Relaxed surfaces of TlGaO4H2 (Pnma)

Miller indices refer to the conventional cell with roughly a = 20.6 Å, b = 3.2 Å, c = 4.6 Å. A slab's termination, or an adsorbate's site, needn't be the most stable one. Unless it was free, the lattice is the bulk crystal's, which may come from another functional.

A (100) slab (4 Ga, 8 H, 16 O and 4 Tl atoms), relaxed in r2SCAN+rVV10:
32
Lattice="3.1651 0 0 0 4.6559 0 0 0 33.8138" pbc="T T F"
O 0.791 0.657 7.019
H 0.791 1.545 7.456
Tl 2.374 4.282 8.16
O 0.791 2.846 8.653
O 2.374 0.875 10.001
Ga 0.791 1.972 10.369
H 2.374 4.172 10.839
O 2.374 3.201 11.11
O 0.791 1.531 12.299
H 0.791 0.571 12.598
Ga 2.374 2.748 13.038
O 0.791 3.843 13.453
O 2.374 1.802 14.705
Tl 0.791 0.431 15.331
H 2.374 2.973 15.74
O 2.374 3.798 16.332
O 0.791 1.47 17.481
H 0.791 0.645 18.074
Tl 2.374 2.759 18.483
O 0.791 4.13 19.109
O 2.374 1.515 20.361
Ga 0.791 0.42 20.776
H 2.374 2.899 21.216
O 2.374 3.859 21.515
O 0.791 0.873 22.703
H 0.791 1.844 22.975
Ga 2.374 4.3 23.444
O 0.791 3.203 23.813
O 2.374 0.518 25.16
Tl 0.791 1.954 25.653
H 2.374 3.873 26.358
O 2.374 2.985 26.795

A (011) slab (16 Ga, 32 H, 64 O and 16 Tl atoms), relaxed in r2SCAN+rVV10:
128
Lattice="5.6299 0 0 0 20.581 0 0 0 24.512" pbc="T T F"
O 0.155 13.077 7.156
O 2.97 17.794 7.156
O 2.505 11.902 7.465
O 5.32 18.969 7.465
Tl 3.91 13.697 7.642
H 1.342 14.18 7.6
H 4.157 16.692 7.6
Tl 1.095 17.174 7.642
H 3.167 11.273 7.846
H 0.352 19.598 7.846
O 1.281 4.61 7.986
O 4.096 5.681 7.986
O 2.058 14.768 8.005
O 4.873 16.104 8.005
Ga 0.746 11.571 8.129
Ga 3.561 19.301 8.129
O 3.917 0.643 8.169
O 1.102 9.648 8.169
H 1.978 3.996 8.334
H 4.793 6.295 8.334
H 4.776 0.923 8.555
H 1.961 9.368 8.555
Tl 5.112 3.701 8.738
Tl 2.297 6.59 8.738
O 4.601 10.835 8.677
O 1.786 20.036 8.677
Ga 2.315 1.241 9.115
Ga 5.13 9.049 9.115
O 3.107 3.005 9.22
O 0.292 7.286 9.22
O 0.498 1.832 9.485
O 3.313 8.458 9.485
O 3.982 13.33 9.878
O 1.167 17.541 9.878
O 0.872 12.06 9.981
O 3.687 18.812 9.981
Tl 1.985 13.947 10.33
Tl 4.8 16.924 10.33
Ga 4.656 11.643 10.496
H 4.969 14.251 10.506
H 2.154 16.621 10.506
Ga 1.841 19.229 10.496
H 2.033 11.18 10.638
H 4.848 19.692 10.638
O 5.166 4.568 10.86
O 2.351 5.723 10.86
O 0.044 14.862 10.945
O 2.859 16.009 10.945
O 2.332 0.631 10.975
O 5.147 9.66 10.975
O 2.856 10.855 11.124
O 0.041 20.016 11.124
H 0.225 3.975 11.345
H 3.04 6.316 11.345
Ga 0.432 1.372 11.433
Tl 3.189 3.634 11.413
Tl 0.374 6.656 11.413
Ga 3.246 8.918 11.433
H 3.142 0.948 11.504
H 0.327 9.342 11.504
O 1.204 3.034 12.003
O 4.018 7.257 12.003
O 4.297 1.799 12.096
O 1.482 8.492 12.096
O 4.73 12.089 12.416
O 1.915 18.782 12.416
O 2.194 13.324 12.509
O 5.009 17.547 12.509
H 0.256 11.239 13.008
H 3.071 19.633 13.008
Ga 2.966 11.663 13.079
Tl 0.209 13.925 13.099
Tl 3.024 16.947 13.099
Ga 0.151 19.209 13.079
H 3.173 14.265 13.167
H 0.358 16.606 13.167
O 0.542 0.565 13.388
O 3.357 9.726 13.388
O 1.066 10.921 13.537
O 3.881 19.95 13.537
O 3.354 4.572 13.567
O 0.539 5.719 13.567
O 3.862 14.858 13.652
O 1.047 16.013 13.652
H 1.365 0.889 13.874
H 4.179 9.401 13.874
Ga 4.371 1.352 14.016
H 4.059 3.96 14.006
H 1.244 6.33 14.006
Ga 1.557 8.938 14.016
Tl 1.412 3.657 14.182
Tl 4.227 6.634 14.182
O 2.526 1.769 14.531
O 5.341 8.521 14.531
O 5.046 3.04 14.634
O 2.231 7.251 14.634
O 2.9 12.123 15.027
O 0.085 18.749 15.027
O 0.291 13.295 15.292
O 3.106 17.576 15.292
Ga 1.083 11.532 15.397
Ga 3.898 19.34 15.397
O 4.427 0.545 15.835
O 1.612 9.746 15.835
Tl 3.916 13.991 15.774
Tl 1.101 16.88 15.774
H 4.251 11.213 15.957
H 1.436 19.658 15.957
H 1.42 14.286 16.178
H 4.235 16.585 16.178
O 5.11 10.933 16.343
O 2.296 19.938 16.343
Ga 2.652 1.28 16.383
Ga 5.467 9.01 16.383
O 1.34 4.477 16.507
O 4.155 5.813 16.507
O 2.117 14.9 16.526
O 4.932 15.971 16.526
H 0.231 0.983 16.666
H 3.046 9.308 16.666
Tl 5.118 3.407 16.87
H 2.056 3.889 16.912
H 4.871 6.401 16.912
Tl 2.303 6.884 16.87
O 0.893 1.612 17.047
O 3.708 8.679 17.047
O 3.243 2.786 17.356
O 0.428 7.504 17.356

A (111) slab (16 Ga, 32 H, 64 O and 16 Tl atoms), relaxed in r2SCAN+rVV10:
128
Lattice="5.6299 0 0 1.7795 20.7468 0 0 0 25.7023" pbc="T T F"
O 2.48 20.315 7.156
H 3.056 19.567 7.366
O 5.162 3.853 7.888
H 5.872 3.207 8.129
O 2.356 4.855 8.056
O 4.022 12.283 8.139
O 6.372 11.08 8.299
Tl 3.361 2.834 8.54
H 3.05 5.427 8.478
Ga 0.391 0.532 8.614
H 1.403 10.408 8.599
O 4.968 8.761 8.729
Tl 2.146 12.838 8.695
H 5.201 13.309 8.711
O 6.849 16.903 8.704
O 1.346 2.097 8.916
Tl 0.541 5.664 8.918
Ga 4.613 10.67 8.92
H 2.393 15.791 9.029
O 4.262 0.901 9.093
H 5.828 8.435 9.077
Tl 4.967 16.25 9.108
O 3.554 18.1 9.064
O 5.918 13.846 9.185
O 2.833 9.872 9.372
O 3.119 15.168 9.365
O 4.15 6.293 9.482
H 4.224 18.664 9.523
Ga 3.364 8.05 9.59
Ga 1.807 18.287 9.843
O 1.539 7.418 9.88
O 2.349 20.224 10.21
O 5.707 19.018 10.401
O 3.39 3.378 10.768
O 4.734 10.931 10.816
H 3.157 20.457 10.796
Ga 4.201 0.091 10.925
O 0.573 4.513 10.906
O 2.218 12.203 10.871
Tl 1.41 2.375 11.206
H 4.078 2.714 11.156
Ga 2.886 10.45 11.274
H 5.888 9.976 11.357
Tl 5.853 12.763 11.396
O 5.054 16.41 11.367
H 1.258 5.044 11.462
O 3.37 8.423 11.51
O 2.447 0.452 11.648
Tl 4.221 5.381 11.566
H 3.202 13.042 11.6
O 1.936 17.615 11.606
O 5.041 1.672 11.679
O 1.08 9.589 11.798
Tl 3.076 15.72 11.797
Ga 1.468 7.629 11.871
H 6.048 15.411 11.879
H 4.18 8.038 11.993
O 3.91 13.59 12.116
O 2.234 5.906 12.225
O 6.737 14.74 12.245
Ga 5.733 18.027 12.181
H 3.092 18.381 12.365
O 5.331 7.119 12.469
O 6.144 19.886 12.824
O 3.919 18.635 12.878
O 2.953 10.655 13.234
H 6.971 20.14 13.337
O 1.547 3.035 13.457
O 6.049 11.868 13.477
Ga 4.33 20.494 13.522
O 4.374 4.184 13.586
H 4.104 9.736 13.709
H 2.236 2.363 13.823
Ga 1.186 10.146 13.831
Tl 5.208 2.055 13.906
O 1.574 8.186 13.904
O 3.243 16.103 14.023
O 0.718 0.159 14.097
H 5.081 4.732 14.102
Tl 4.063 12.393 14.136
O 5.837 17.322 14.054
O 4.914 9.351 14.193
H 1.396 12.731 14.24
O 3.23 1.364 14.336
Tl 2.431 5.011 14.306
H 2.396 7.798 14.346
Ga 5.398 7.325 14.428
H 4.206 15.061 14.547
Tl 6.873 15.4 14.496
O 6.066 5.572 14.832
O 2.081 13.261 14.796
Ga 4.083 17.683 14.777
O 3.55 6.843 14.886
O 4.894 14.397 14.934
H 6.906 18.064 14.907
O 4.357 19.503 15.301
O 2.084 18.297 15.493
O 1.115 10.356 15.822
Ga 2.627 20.235 15.859
Ga 4.919 9.725 16.112
O 4.134 11.482 16.22
H 5.839 19.857 16.179
O 5.165 2.606 16.337
O 5.451 7.903 16.33
O 2.366 3.928 16.518
Tl 3.316 1.524 16.594
H 2.456 9.339 16.625
O 4.022 16.873 16.609
O 6.51 20.422 16.638
H 0.261 1.983 16.674
Ga 3.671 7.104 16.782
Tl 2.113 12.111 16.785
O 6.938 15.677 16.787
O 1.435 0.872 16.998
H 3.082 4.466 16.991
Tl 0.508 4.937 17.007
O 3.315 9.014 16.973
H 1.251 7.367 17.103
Ga 2.263 17.243 17.088
H 5.233 12.347 17.224
Tl 4.923 14.94 17.162
O 1.912 6.694 17.403
O 4.262 5.491 17.563
O 5.928 12.919 17.646
H 2.412 14.567 17.573
O 3.122 13.921 17.815
H 7.008 18.954 18.336
O 1.953 18.207 18.546

A (100) slab (8 Ga, 16 H, 32 O and 8 Tl atoms), relaxed in r2SCAN+rVV10 with the first 34 atoms held:
64
Lattice="3.1651 0 0 0 4.6559 0 0 0 54.3948" pbc="T T F"
O 2.374 3.784 16.323
O 0.791 1.456 17.49
H 0.791 0.633 18.069
Tl 2.374 2.741 18.465
O 0.791 4.086 19.076
O 2.374 1.483 20.306
Ga 0.791 0.401 20.725
H 2.374 2.87 21.174
O 2.374 3.822 21.468
O 0.791 0.834 22.636
H 0.791 1.786 22.93
Ga 2.374 4.255 23.38
O 0.791 3.173 23.798
O 2.374 0.57 25.029
Tl 0.791 1.914 25.64
H 2.374 4.023 26.035
O 2.374 3.2 26.614
O 0.791 0.872 27.781
H 0.791 1.695 28.359
Tl 2.374 4.242 28.755
O 0.791 2.898 29.366
O 2.374 0.845 30.596
Ga 0.791 1.927 31.015
H 2.374 4.114 31.465
O 2.374 3.162 31.759
O 0.791 1.494 32.926
H 0.791 0.542 33.22
Ga 2.374 2.729 33.67
O 0.791 3.811 34.089
O 2.374 1.758 35.319
Tl 0.791 0.414 35.93
H 2.374 2.961 36.326
O 2.374 3.784 36.904
O 0.791 1.456 38.071
O 0.791 0.65 7.015
H 0.791 1.539 7.45
Tl 2.374 4.277 8.158
O 0.791 2.84 8.651
O 2.374 0.867 9.999
Ga 0.791 1.965 10.366
H 2.374 4.164 10.838
O 2.374 3.193 11.108
O 0.791 1.522 12.294
H 0.791 0.562 12.591
Ga 2.374 2.74 13.035
O 0.791 3.833 13.45
O 2.374 1.79 14.7
Tl 0.791 0.422 15.33
H 2.374 2.961 15.727
H 0.791 0.633 38.668
Tl 2.374 2.75 39.065
O 0.791 4.118 39.694
O 2.374 1.506 40.945
Ga 0.791 0.412 41.36
H 2.374 2.89 41.804
O 2.374 3.85 42.101
O 0.791 0.865 43.286
H 0.791 1.836 43.557
Ga 2.374 4.293 44.029
O 0.791 3.195 44.396
O 2.374 0.512 45.744
Tl 0.791 1.949 46.237
H 2.374 3.867 46.945
O 2.374 2.978 47.38
